Zn5In2Se8 (I-4m2)

Zn5In2Se8 was modelled from Zn5In2S8 (I-4m2; itself a constructed crystal) by replacing S by Se.

How was it computed?
Structure relaxed by HSE06 in the program VASP. Also run on that structure: the hybrid r2SCAN0 (VASP). Relaxed separately: r2SCAN (VASP) and the machine-learned potential SevenNet-0.

Computing times, on virtual CPUs of a shared Intel Xeon server
Method | k-points | One run
HSE06 (VASP) | 2×2×2 | 5.5 min on 12 CPUs
r2SCAN (VASP) | 5×5×5 | 2.5 min on 16 CPUs
r2SCAN0 (VASP) | 2×2×2 | 4.8 min on 12 CPUs
SevenNet-0 | n/a | under 1 s on 1 CPU
One run is the wall time to compute the 15-atom cell from scratch, at fixed geometry with those k-points, plus any analysis of its bands, orbitals and charges, which differs between methods. Semilocal runs correct the energies, forces and stresses of HSE06 (VASP) and r2SCAN0 (VASP) for a coarse k-mesh, and a single run's time leaves them out.

r2SCAN0 is a global hybrid on r2SCAN. r2SCAN0 typically makes a semiconductor's gap 0.7 eV too wide. The HSE06 k-mesh is coarse, which can put its gap about 0.05 eV off.

Where are the atoms?
Tetragonal, I-4m2 (No. 119), with a = 8.104 Å, c = 11.508 Å
Se 8i (0.226, 0, 0.3777), 8i (0, 0.244, 0.1300)
Zn 2a (0, 0, 0), 8h (0.263, 0.237, 1/4)
In 4f (1/2, 0, 0.0114)

Zn has 4 Se at 2.43 to 2.54 Å; In has 4 Se at 2.56 to 2.64 Å.

What is known of its stability?
At 0 K, SevenNet-0 finds no imaginary vibration at the zone centre.

What does the calculation predict?
Property | Method and value
Band gap (eV) | HSE06 gives 1.91, r2SCAN gives 1.41, r2SCAN0 gives 2.86
Formation energy (eV/atom) | HSE06 gives −0.794, r2SCAN gives −0.790, SevenNet-0 gives −0.656
Volume per atom (Å³) | HSE06 gives 25.20, r2SCAN gives 24.89, SevenNet-0 gives 25.96
Bulk modulus (GPa) | SevenNet-0 gives 40
Harmonic-mean electron mass (m_e) | r2SCAN gives 0.131
Harmonic-mean hole mass (m_e) | r2SCAN gives 0.38

In HSE06 the gap is direct; the valence edge is mainly Se p; the conduction edge is mainly Se s, In s and Zn s.